Relaxed surfaces of Pd3Te2 (Cmcm)

Miller indices refer to the conventional cell with roughly a = 3.9 Å, b = 12.8 Å, c = 8.0 Å. A slab's termination, or an adsorbate's site, needn't be the most stable one. Unless it was free, the lattice is the bulk crystal's, which may come from another functional.

A (130) slab with O2H added as an adsorbate (HO2Pd18Te12), relaxed in RPBE with the first 18 atoms held:
33
Lattice="8.0781 0 0 0 8.7931 0 0 0 22.4305" pbc="T T F"
Te 2.02 0.435 6.239
Pd 6.059 3.949 6.644
Te 0.104 5.417 7.046
Te 3.935 5.417 7.046
Pd 0.532 2.519 7.166
Pd 3.507 2.519 7.166
Pd 4.477 8.304 7.192
Pd 7.64 8.304 7.192
Te 6.059 1.584 7.742
Pd 2.02 7.197 8.093
Pd 6.059 6.268 8.614
Te 2.02 2.894 9.381
Pd 0.562 5.236 9.779
Pd 3.477 5.236 9.779
Te 0 8.013 9.965
Te 4.039 8.013 9.965
Pd 4.601 1.997 10.151
Pd 7.516 1.997 10.151
Te 6.062 4.374 10.589
Pd 2.018 0.898 11.19
Pd 2.018 3.739 11.993
Pd 6.052 0.316 12.067
Pd 4.505 5.29 12.548
Pd 7.613 5.283 12.557
Te 0.071 1.867 12.85
Pd 0.456 7.938 12.839
Te 3.958 1.865 12.854
Pd 3.575 7.933 12.857
Te 2.016 5.869 13.538
Te 6.062 7.066 13.833
O 2.082 5.834 15.696
O 1.142 4.872 16.243
H 1.742 4.136 16.478
